Relaxed structures from a DFT study of these cases:
- an As dangling bond (backed by two Ga and one In) with added H near the interface of Al2O3 on In0.5Ga0.5As(110)
- an As dangling bond (backed by two Ga and one In) near the interface of Al2O3 on In0.5Ga0.5As(110)

They can include metastable forms and reference structures, such as a clean host or a free molecule. Learned potentials proposed many of the starting structures, and made any amorphous part.

A periodic cell (Al60As54Ga30H5In24O90, net moment 1 μB), relaxed in r2SCAN:
263
Lattice="11.849 0 0 0 12.4576 0 0.4713 -0.3127 30.4117" pbc="T T T"
As 1.666 4.139 0.098
As 1.643 8.239 0.16
As 7.344 8.271 0.16
As 1.642 12.439 0.279
As 7.814 4.152 0.425
Ga 3.11 6.201 0.462
Ga 9.062 1.904 0.643
Ga 8.882 6.469 0.649
Ga 8.929 10.028 0.718
Ga 2.78 2.103 0.799
Ga 2.756 10.304 0.778
As 7.725 12.279 0.786
H 8.536 12.295 2.068
In 0.217 4.152 2.303
In 0.292 8.227 2.415
In 6.117 4.175 2.49
As 10.438 6.221 2.53
In 6.064 8.219 2.457
In 0.165 12.352 2.454
As 10.503 2.037 2.603
As 4.47 2.113 2.56
As 4.437 6.172 2.567
As 10.45 10.238 2.621
As 4.409 10.262 2.589
In 5.857 12.396 2.692
As 1.672 4.129 4.522
Ga 3.012 2.035 4.571
Ga 9.033 2.016 4.629
As 7.708 4.113 4.58
Ga 3.136 6.147 4.65
Ga 9.058 6.206 4.619
As 1.747 8.212 4.607
As 7.64 8.255 4.577
Ga 9.008 10.323 4.646
As 1.714 12.373 4.588
As 7.618 -0.041 4.665
Ga 3.073 10.297 4.672
In 0.134 -0.039 6.684
As 10.378 2.025 6.713
As 4.241 2.331 6.733
H 3.384 3.661 6.724
In 0.133 4.101 6.658
In 6.175 4.167 6.702
As 4.486 6.188 6.719
As 10.38 6.177 6.712
In 0.121 8.255 6.665
In 6.055 8.288 6.68
As 10.378 10.341 6.699
As 4.459 10.376 6.707
In 6.032 0.044 6.773
As 1.702 -0.076 8.789
As 7.66 -0.036 8.835
Ga 9.043 2.019 8.817
As 1.668 4.111 8.803
As 7.687 4.095 8.83
Ga 3.077 6.166 8.763
Ga 9.03 6.189 8.804
As 1.711 8.247 8.752
As 7.659 8.26 8.763
Ga 3.083 10.315 8.758
Ga 9.02 10.34 8.771
Ga 3.014 2.018 8.908
As 4.457 6.167 10.809
In 6.058 8.235 10.843
As 4.481 10.322 10.786
As 10.358 10.331 10.842
In 11.969 -0.053 10.882
In 6.048 -0.04 10.912
As 4.441 2.019 10.931
As 10.373 2.03 10.907
In 6.047 4.092 10.89
In 11.96 4.112 10.91
As 10.37 6.191 10.899
In 11.983 8.264 10.857
As 1.762 -0.087 12.933
Ga 3.114 6.171 12.87
As 1.762 8.258 12.907
Ga 3.163 10.322 12.857
Ga 8.913 10.352 12.851
As 7.589 -0.013 13.021
Ga 3.112 2.005 13.035
Ga 8.978 2.032 12.975
As 1.763 4.094 12.96
As 7.603 4.112 13.012
Ga 8.988 6.179 12.966
As 7.607 8.234 12.956
In 11.851 -0.113 14.869
In 11.947 8.326 14.942
As 10.265 10.289 14.857
As 4.571 10.394 14.874
As 10.453 2.049 14.98
In 12.041 4.101 15.049
As 4.378 6.165 14.982
As 10.431 6.173 14.999
In 5.997 8.218 15.044
In 6.005 4.088 15.131
As 4.452 2.002 15.169
In 6.23 -0.006 15.314
Ga 2.613 6.462 16.691
Ga 3.021 10.325 16.74
As 1.602 -0.084 16.929
Ga 8.917 10.269 16.922
Ga 2.796 2.035 17.026
As 7.921 3.839 16.988
Ga 9.019 6.029 17.012
As 7.571 8.066 17.168
As 1.384 8.494 17.151
Ga 9.591 1.774 17.306
As 1.5 4.266 17.33
As 7.81 -0.017 17.443
H 3.991 10.452 17.985
H 7.163 3.985 18.294
O 3.587 6.633 18.33
O 10.327 9.981 18.281
O 10.812 2.813 18.456
O 3.399 1.44 18.904
O 9.975 5.538 18.86
O 10.467 0.478 19.035
O 4.977 4.053 19.139
Al 11.341 4.43 19.093
Al 10.979 11.336 19.2
Al 2.101 0.133 19.292
Al 3.785 5.272 19.401
Al 3.859 7.835 19.584
Al 7.035 8.43 19.614
O 5.158 9.015 19.577
Al 9.736 9.091 19.717
O 8.043 9.86 19.679
O 0.785 11.172 19.734
O 8.759 7.65 19.879
Al 11.166 1.813 19.964
Al 4.021 2.671 19.997
O 6.261 11.552 20.068
O 2.773 4.071 20.239
O 1.104 1.353 20.277
Al 8.998 6.015 20.256
Al 4.849 10.601 20.327
O 3.193 11.27 20.253
O 5.932 2.285 20.416
Al 6.241 4.002 20.394
O 0.708 5.692 20.417
O 2.294 8.355 20.354
O 7.345 5.375 20.539
O 4.515 6.485 20.529
Al 1.879 10.098 20.538
O 10.944 3.596 20.743
O 11.282 8.532 20.661
Al 6.309 0.66 20.762
O 10.063 10.734 20.759
Al 8.093 11.184 20.761
Al 0.783 7.384 20.899
O 8.041 0.511 21.109
O 6.689 7.933 21.389
Al 1.655 4.601 21.501
Al 5.933 6.306 21.61
O 10.665 1.179 21.691
O 3.546 2.133 21.683
Al 1.855 1.773 21.806
O 5.443 4.484 21.921
O 9.823 5.918 21.876
Al 11.17 9.941 21.97
O 5.237 0.398 22.083
O 4.967 10.17 22.102
Al 9.006 1.392 22.233
Al 10.209 4.186 22.249
O 1.179 9.955 22.155
O 7.751 10.469 22.392
O 1.136 3.188 22.535
Al 6.446 9.24 22.545
O 8.74 3.127 22.608
O 2.618 5.429 22.722
O 0.563 7.071 22.712
O 1.413 0.484 22.968
Al 4.818 1.96 23.004
Al 10.622 7.141 23.005
Al 11.465 0.409 23.063
O 5.192 6.581 23.179
O 10.409 8.869 23.174
Al 4.75 11.589 23.239
Al 4.318 5.015 23.343
O 11.025 11.23 23.297
O 8.93 0.422 23.715
O 11.126 4.372 23.734
Al 1.956 9.652 23.716
O 2.885 8.171 23.827
O 6.446 1.951 23.893
Al 1.956 6.61 23.919
Al 7.947 11.368 23.947
Al 7.59 3.288 24.11
O 4.269 3.405 24.055
O 3.201 10.88 24.139
O 4.087 0.72 24.168
O 6.126 8.728 24.181
O 6.249 11.668 24.194
Al 0.464 2.982 24.317
O 11.176 1.544 24.376
Al 4.52 7.641 24.408
Al 2.342 0.552 24.497
O 6.926 4.746 24.649
O 10.121 6.705 24.628
Al 10.705 10.023 24.595
O 3.59 6.018 24.916
O 0.686 9.667 24.91
O 2.058 2.225 24.971
O 8.85 10.252 24.955
Al 9.497 1.262 25.233
Al 5.995 0.649 25.279
O 8.816 2.905 25.349
Al 11.228 5.326 25.273
O 0.899 6.391 25.394
Al 3.688 2.782 25.592
O 12.088 3.832 25.876
Al 6.546 8.508 25.899
O 2.049 -0.214 26.049
O 7.714 0.454 25.965
Al 3.322 11.015 25.977
O 7.516 7.01 26.069
O 4.813 8.175 26.13
Al 9.266 7.027 26.158
O 5.021 1.802 26.343
Al 6.847 5.307 26.28
O 4.928 11.464 26.314
O 10.763 10.316 26.367
Al 3.774 5.603 26.647
O 2.987 3.981 26.75
O 10.185 5.639 26.766
O 2.514 9.701 26.827
Al 0.646 9.944 26.766
Al 8.975 10.095 26.785
O 10.079 1.404 26.884
O 7.128 9.816 26.928
O 5.369 5.428 27.073
Al 1.176 6.817 27.142
Al 8.98 3.046 27.153
Al 1.319 3.665 27.282
O 9.443 8.367 27.286
O 2.894 6.956 27.436
O 7.73 4.308 27.478
Al 3.73 8.56 27.527
O 12.141 8.274 27.579
Al 7.918 0.336 27.731
Al 5.752 10.732 27.701
Al 1.756 0.309 27.833
O 0.939 1.963 27.823
O 0.731 5.276 27.954
O 0.49 11.449 27.958
O 9.071 11.46 27.981
Al 4.965 1.215 28.089
O 3.394 0.565 28.241
Al 11.081 1.846 28.243
O 6.279 -0.124 28.305
O 8.03 1.99 28.27
O 10.4 3.497 28.315
Al 10.846 5.203 28.355
O 4.728 9.582 28.493
Al 10.66 8.249 28.62
Al 10.719 11.474 28.788
Al 6.946 3.326 28.853
O 5.422 2.578 29.035
O 10.504 6.603 29.352
O 10.695 0.7 29.505
O 10.582 9.806 29.49
H 4.665 5.9 29.739

A periodic cell (Al60As54Ga30H5In24O90, net moment 1 μB), relaxed in r2SCAN:
263
Lattice="11.849 0 0 0 12.4576 0 0.4713 -0.3127 30.4117" pbc="T T T"
As 1.668 4.141 0.095
As 1.626 8.247 0.164
As 7.35 8.275 0.165
As 1.639 0.002 0.29
As 7.81 4.157 0.427
Ga 3.098 6.211 0.466
Ga 9.061 1.911 0.644
Ga 8.886 6.469 0.656
Ga 8.928 10.039 0.721
Ga 2.78 2.116 0.834
Ga 2.733 10.314 0.787
As 7.717 12.29 0.786
H 8.525 12.305 2.068
In 0.234 4.143 2.307
In 0.277 8.23 2.419
In 6.113 4.181 2.492
As 10.44 6.209 2.54
In 6.046 8.227 2.45
In 0.173 12.377 2.475
As 10.489 2.048 2.614
As 4.453 2.134 2.614
As 4.426 6.176 2.569
As 4.394 10.272 2.588
As 10.457 10.257 2.619
In 5.836 12.41 2.683
As 1.676 4.129 4.542
Ga 8.995 2.027 4.63
As 7.661 4.119 4.611
Ga 9.027 6.204 4.612
As 1.741 8.23 4.605
As 7.643 8.266 4.552
Ga 9.017 10.326 4.636
As 1.73 12.408 4.607
As 7.617 12.4 4.638
Ga 3.061 2.065 4.689
Ga 3.122 6.165 4.655
Ga 3.07 10.318 4.681
In 11.86 4.11 6.587
In 6.072 -0.055 6.75
In 0.132 -0.04 6.683
As 4.473 2.007 6.736
As 10.335 1.999 6.714
In 6.06 4.103 6.71
As 4.488 6.2 6.712
As 10.333 6.212 6.712
In 0.12 8.257 6.662
In 6.084 8.262 6.662
As 4.468 10.329 6.709
As 10.375 10.341 6.7
H 2.781 4.093 7.147
As 1.901 4.109 8.464
As 1.701 -0.067 8.786
As 7.646 -0.051 8.835
Ga 3.123 1.951 8.835
Ga 9.004 2.022 8.819
As 7.649 4.099 8.801
Ga 9.001 6.187 8.813
Ga 3.122 6.277 8.778
As 1.692 8.285 8.764
As 7.653 8.265 8.769
Ga 3.083 10.333 8.759
Ga 9.02 10.34 8.775
In 12.01 4.085 10.822
As 4.465 6.18 10.832
As 4.473 10.328 10.791
As 10.356 10.337 10.844
In 6.043 -0.039 10.918
In 11.962 -0.042 10.878
As 4.442 2.022 10.926
As 10.36 2.036 10.892
In 6.05 4.095 10.885
As 10.38 6.164 10.878
In 6.06 8.251 10.854
In 11.961 8.26 10.867
As 1.756 -0.081 12.929
As 1.766 4.094 12.934
Ga 3.108 6.176 12.881
As 1.754 8.259 12.908
Ga 3.152 10.325 12.858
Ga 8.912 10.355 12.854
As 7.586 -0.015 13.023
Ga 3.111 2.009 13.031
Ga 8.976 2.033 12.971
As 7.602 4.113 13.007
Ga 8.998 6.171 12.954
As 7.617 8.234 12.956
In 11.85 -0.108 14.869
In 11.942 8.328 14.945
As 10.264 10.294 14.859
As 4.567 10.394 14.872
As 10.451 2.052 14.975
In 12.045 4.102 15.031
As 4.378 6.168 14.986
As 10.433 6.172 14.993
In 6 8.221 15.041
In 6.003 4.09 15.126
As 4.452 2.002 15.164
In 6.226 -0.006 15.316
Ga 2.612 6.463 16.692
Ga 3.018 10.323 16.74
As 1.604 -0.081 16.927
Ga 8.917 10.272 16.923
Ga 2.797 2.038 17.023
As 7.918 3.844 16.986
Ga 9.019 6.032 17.007
As 7.571 8.069 17.167
As 1.38 8.494 17.152
Ga 9.588 1.783 17.301
As 1.498 4.267 17.323
As 7.81 -0.012 17.443
H 3.987 10.448 17.986
H 7.159 3.994 18.29
O 3.585 6.637 18.331
O 10.327 9.984 18.283
O 10.811 2.814 18.453
O 3.399 1.444 18.902
O 9.974 5.54 18.857
O 10.462 0.48 19.038
O 4.977 4.058 19.14
Al 11.338 4.431 19.09
Al 10.978 11.339 19.201
Al 2.1 0.136 19.291
Al 3.784 5.276 19.402
Al 3.859 7.839 19.584
Al 7.036 8.433 19.614
O 5.159 9.018 19.578
Al 9.736 9.095 19.719
O 8.043 9.864 19.681
O 0.786 11.175 19.732
O 8.759 7.653 19.878
Al 11.164 1.815 19.964
Al 4.02 2.675 19.997
O 6.262 11.555 20.068
O 2.772 4.074 20.239
O 1.103 1.356 20.276
Al 8.998 6.018 20.254
Al 4.849 10.605 20.328
O 3.193 11.274 20.254
O 5.932 2.288 20.416
Al 6.24 4.006 20.395
O 0.708 5.695 20.417
O 2.294 8.36 20.355
O 7.344 5.378 20.538
O 4.514 6.489 20.53
Al 1.879 10.102 20.539
O 10.941 3.599 20.741
O 11.282 8.535 20.663
Al 6.309 0.664 20.762
O 10.063 10.737 20.761
Al 8.094 11.188 20.762
Al 0.783 7.388 20.9
O 8.041 0.515 21.11
O 6.69 7.937 21.39
Al 1.655 4.605 21.501
Al 5.933 6.31 21.61
O 10.665 1.184 21.693
O 3.545 2.137 21.683
Al 1.854 1.777 21.805
O 5.443 4.488 21.922
O 9.823 5.922 21.876
Al 11.17 9.944 21.972
O 5.237 0.402 22.083
O 4.968 10.174 22.103
Al 9.006 1.396 22.234
Al 10.209 4.189 22.248
O 1.179 9.959 22.156
O 7.751 10.472 22.393
O 1.134 3.192 22.534
Al 6.447 9.244 22.546
O 8.739 3.131 22.609
O 2.618 5.432 22.723
O 0.563 7.074 22.713
O 1.412 0.488 22.968
Al 4.817 1.963 23.004
Al 10.621 7.144 23.005
Al 11.464 0.412 23.064
O 5.192 6.585 23.18
O 10.409 8.872 23.176
Al 4.75 11.593 23.24
Al 4.317 5.019 23.344
O 11.025 11.233 23.299
O 8.93 0.426 23.716
O 11.125 4.376 23.733
Al 1.956 9.656 23.718
O 2.884 8.174 23.828
O 6.445 1.955 23.895
Al 1.955 6.613 23.919
Al 7.947 11.372 23.948
Al 7.59 3.291 24.111
O 4.269 3.408 24.056
O 3.2 10.885 24.14
O 4.086 0.724 24.168
O 6.126 8.731 24.182
O 6.249 11.673 24.194
Al 0.463 2.986 24.317
O 11.176 1.548 24.377
Al 4.519 7.644 24.408
Al 2.341 0.555 24.496
O 10.12 6.708 24.629
Al 10.705 10.027 24.597
O 6.924 4.75 24.651
O 3.589 6.022 24.917
O 0.686 9.669 24.912
O 2.058 2.229 24.97
O 8.85 10.256 24.956
Al 9.498 1.266 25.234
Al 5.995 0.653 25.28
Al 11.227 5.329 25.274
O 8.816 2.909 25.351
O 0.898 6.394 25.395
Al 3.688 2.785 25.592
O 12.087 3.835 25.876
Al 6.546 8.511 25.9
O 2.046 -0.21 26.049
O 7.714 0.458 25.966
Al 3.321 11.021 25.979
O 7.516 7.013 26.071
O 4.813 8.177 26.13
Al 9.267 7.031 26.16
O 5.019 1.804 26.345
Al 6.846 5.311 26.282
O 4.928 11.467 26.314
O 10.764 10.322 26.369
Al 3.774 5.607 26.648
O 2.986 3.985 26.75
O 10.185 5.643 26.767
O 2.514 9.705 26.828
Al 0.646 9.947 26.768
Al 8.975 10.098 26.786
O 10.08 1.409 26.885
O 7.128 9.819 26.929
O 5.368 5.432 27.076
Al 1.175 6.821 27.143
Al 8.979 3.049 27.154
Al 1.318 3.669 27.281
O 9.444 8.371 27.287
O 2.893 6.96 27.437
O 7.728 4.311 27.48
Al 3.73 8.563 27.526
O 12.141 8.278 27.581
Al 7.917 0.34 27.733
Al 5.751 10.735 27.701
Al 1.755 0.313 27.834
O 0.939 1.967 27.824
O 0.731 5.279 27.955
O 0.491 11.451 27.963
O 9.071 11.464 27.982
Al 4.962 1.216 28.091
O 3.395 0.558 28.24
Al 11.081 1.85 28.245
O 6.279 -0.121 28.307
O 8.03 1.993 28.272
O 10.399 3.501 28.318
Al 10.846 5.207 28.356
O 4.729 9.585 28.492
Al 10.659 8.253 28.623
Al 10.719 11.478 28.789
Al 6.944 3.328 28.854
O 5.422 2.578 29.037
O 10.504 6.606 29.354
O 10.694 0.705 29.507
O 10.58 9.811 29.492
H 4.653 5.916 29.742

A periodic cell (Al60As54Ga30H5In24O90, charge +1), relaxed in r2SCAN:
263
Lattice="11.849 0 0 0 12.4576 0 0.4713 -0.3127 30.4117" pbc="T T T"
As 1.661 4.141 0.095
As 1.655 8.222 0.15
As 7.357 8.269 0.163
As 1.634 12.413 0.279
As 7.834 4.155 0.409
Ga 3.12 6.187 0.454
Ga 9.08 1.908 0.62
Ga 8.903 6.469 0.64
Ga 2.776 2.088 0.726
Ga 8.942 10.029 0.708
Ga 2.767 10.288 0.757
As 7.749 12.28 0.78
H 8.565 12.299 2.056
In 0.233 4.132 2.304
In 0.31 8.217 2.398
As 4.491 2.111 2.467
In 6.138 4.176 2.459
As 10.464 6.21 2.524
In 6.079 8.211 2.454
In 0.178 12.345 2.461
As 10.509 2.027 2.599
As 4.451 6.165 2.561
As 10.47 10.225 2.612
As 4.421 10.252 2.576
In 5.865 12.386 2.654
Ga 3.052 2.053 4.475
As 1.706 4.121 4.533
Ga 9.032 2.013 4.613
As 7.721 4.119 4.562
Ga 3.145 6.154 4.63
Ga 9.086 6.196 4.601
As 1.758 8.215 4.598
As 7.657 8.233 4.575
Ga 9.036 10.294 4.627
As 1.745 12.393 4.591
As 7.649 12.38 4.618
Ga 3.089 10.301 4.654
As 4.699 2.024 6.333
In 0.125 4.067 6.631
In 0.135 -0.036 6.661
As 10.365 2.009 6.707
In 6.172 4.188 6.667
As 4.461 6.154 6.72
As 10.398 6.16 6.707
In 0.137 8.24 6.655
In 6.075 8.226 6.678
As 4.465 10.306 6.707
As 10.396 10.329 6.694
In 6.141 12.307 6.744
H 3.773 2.092 7.56
As 7.667 -0.054 8.847
Ga 9.034 2.017 8.81
As 1.67 4.124 8.785
As 7.666 4.084 8.811
Ga 3.106 6.178 8.789
Ga 9.039 6.166 8.796
As 1.715 8.24 8.753
As 7.673 8.239 8.762
Ga 3.116 10.293 8.778
Ga 9.035 10.321 8.766
As 1.688 12.356 8.794
Ga 2.788 2.017 9.273
As 4.462 6.167 10.832
In 6.081 8.223 10.85
As 4.484 10.299 10.806
As 10.354 10.303 10.844
In 6.047 -0.074 10.921
In 11.945 -0.077 10.913
As 10.363 2.016 10.903
In 6.065 4.113 10.9
In 11.953 4.094 10.931
As 10.374 6.176 10.893
In 11.992 8.247 10.864
As 4.468 2.019 11.014
As 1.758 -0.097 12.946
Ga 3.112 6.164 12.894
As 1.759 8.246 12.916
Ga 3.157 10.309 12.877
Ga 8.911 10.341 12.861
As 7.589 -0.021 13.022
Ga 8.981 2.022 12.991
As 1.76 4.085 12.973
As 7.609 4.101 13.019
Ga 8.997 6.165 12.975
As 7.615 8.22 12.963
Ga 3.1 1.997 13.109
In 11.845 -0.121 14.888
In 11.936 8.318 14.948
As 10.26 10.284 14.862
As 4.572 10.384 14.878
As 10.446 2.038 14.997
As 4.383 6.157 14.993
As 10.426 6.165 15.006
In 6.017 4.088 15.149
In 12.03 4.093 15.065
In 6.001 8.21 15.055
As 4.461 2.001 15.201
In 6.227 -0.017 15.321
Ga 2.611 6.461 16.699
Ga 3.015 10.32 16.742
As 1.612 -0.08 16.926
Ga 8.907 10.262 16.928
Ga 2.792 2.046 17.044
As 7.927 3.826 17
Ga 9.012 6.021 17.025
As 1.377 8.493 17.148
As 7.568 8.062 17.175
Ga 9.613 1.741 17.347
As 1.497 4.271 17.331
As 7.802 -0.026 17.442
H 3.986 10.439 17.983
H 7.137 4.007 18.28
O 3.582 6.643 18.335
O 10.322 9.992 18.28
O 10.822 2.83 18.462
O 3.394 1.452 18.904
O 9.97 5.548 18.86
O 10.467 0.498 19.013
O 4.975 4.067 19.141
Al 11.342 4.449 19.108
Al 10.971 11.349 19.2
Al 2.097 0.14 19.295
Al 3.787 5.286 19.412
Al 3.855 7.848 19.588
Al 7.03 8.442 19.62
O 5.156 9.027 19.578
Al 9.731 9.103 19.719
O 8.039 9.872 19.68
O 0.779 11.185 19.728
O 8.753 7.661 19.875
Al 11.168 1.829 19.97
Al 4.018 2.684 19.998
O 6.257 11.563 20.068
O 2.767 4.084 20.237
O 3.188 11.279 20.248
O 1.102 1.362 20.278
Al 8.991 6.028 20.257
O 2.285 8.366 20.349
Al 4.845 10.612 20.332
O 5.928 2.295 20.413
Al 6.238 4.013 20.399
O 0.697 5.698 20.409
O 7.34 5.386 20.539
O 4.512 6.5 20.534
Al 1.871 10.108 20.536
O 10.939 3.607 20.748
O 11.276 8.545 20.66
Al 6.305 0.672 20.762
O 10.06 10.751 20.756
Al 8.085 11.195 20.765
Al 0.775 7.394 20.896
O 8.039 0.523 21.101
O 6.688 7.945 21.393
Al 1.649 4.612 21.501
Al 5.932 6.318 21.615
O 10.661 1.183 21.683
O 3.543 2.145 21.682
Al 1.854 1.783 21.807
O 5.438 4.495 21.922
O 9.817 5.931 21.875
Al 11.163 9.955 21.971
O 5.235 0.409 22.083
O 4.963 10.181 22.104
Al 9.002 1.402 22.23
O 1.172 9.968 22.152
Al 10.2 4.199 22.25
O 7.745 10.481 22.395
O 1.132 3.198 22.533
Al 6.442 9.252 22.549
O 8.734 3.137 22.605
O 2.614 5.441 22.72
O 0.558 7.08 22.707
O 1.411 0.494 22.968
Al 4.814 1.972 23.003
Al 10.616 7.153 23.004
Al 11.462 0.419 23.06
O 5.189 6.593 23.182
O 10.405 8.881 23.174
Al 4.747 11.601 23.24
Al 4.314 5.027 23.345
O 11.019 11.241 23.299
O 8.923 0.433 23.712
O 11.121 4.386 23.73
Al 1.95 9.664 23.713
O 2.879 8.183 23.827
O 6.442 1.963 23.894
Al 1.951 6.621 23.916
Al 7.941 11.38 23.952
Al 7.587 3.3 24.109
O 4.264 3.416 24.055
O 3.194 10.893 24.136
O 4.084 0.733 24.168
O 6.119 8.741 24.185
O 6.241 11.679 24.2
Al 0.458 2.994 24.312
O 11.171 1.557 24.369
Al 4.515 7.653 24.409
Al 2.341 0.563 24.495
O 6.92 4.757 24.649
O 10.116 6.717 24.626
Al 10.7 10.035 24.598
O 3.585 6.03 24.916
O 0.682 9.682 24.91
O 2.052 2.235 24.971
O 8.845 10.264 24.959
Al 9.495 1.274 25.227
Al 5.994 0.667 25.274
O 8.813 2.916 25.347
Al 11.222 5.338 25.269
O 0.895 6.401 25.391
Al 3.684 2.791 25.59
O 12.08 3.843 25.87
Al 6.541 8.519 25.901
O 7.709 0.464 25.963
Al 3.318 11.016 25.97
O 2.059 -0.199 26.053
O 7.511 7.02 26.069
O 4.808 8.187 26.134
Al 9.261 7.037 26.156
O 5.016 1.81 26.346
Al 6.842 5.318 26.279
O 4.915 11.47 26.327
O 10.759 10.323 26.373
Al 3.772 5.613 26.646
O 2.985 3.991 26.748
O 10.182 5.651 26.764
O 2.509 9.708 26.828
Al 0.643 9.951 26.765
Al 8.968 10.103 26.787
O 10.077 1.41 26.879
O 7.121 9.824 26.935
Al 8.975 3.055 27.148
O 5.366 5.437 27.078
Al 1.175 6.824 27.137
Al 1.315 3.676 27.267
O 9.438 8.374 27.288
O 2.892 6.964 27.439
O 7.725 4.317 27.476
Al 3.726 8.568 27.529
O 12.141 8.281 27.579
Al 7.911 0.344 27.728
Al 5.744 10.738 27.707
Al 1.757 0.326 27.82
O 0.938 1.977 27.819
O 0.731 5.282 27.95
O 0.49 11.466 27.953
O 9.066 11.469 27.983
Al 4.963 1.225 28.089
Al 11.081 1.857 28.233
O 6.274 -0.116 28.31
O 3.383 0.601 28.273
O 8.027 1.997 28.267
O 10.396 3.506 28.311
Al 10.847 5.21 28.348
O 4.719 9.59 28.506
Al 10.659 8.256 28.613
Al 6.942 3.334 28.845
Al 10.718 11.484 28.777
O 5.422 2.584 29.044
O 10.508 6.609 29.352
O 10.697 0.714 29.501
O 10.585 9.814 29.486
H 4.685 5.878 29.742
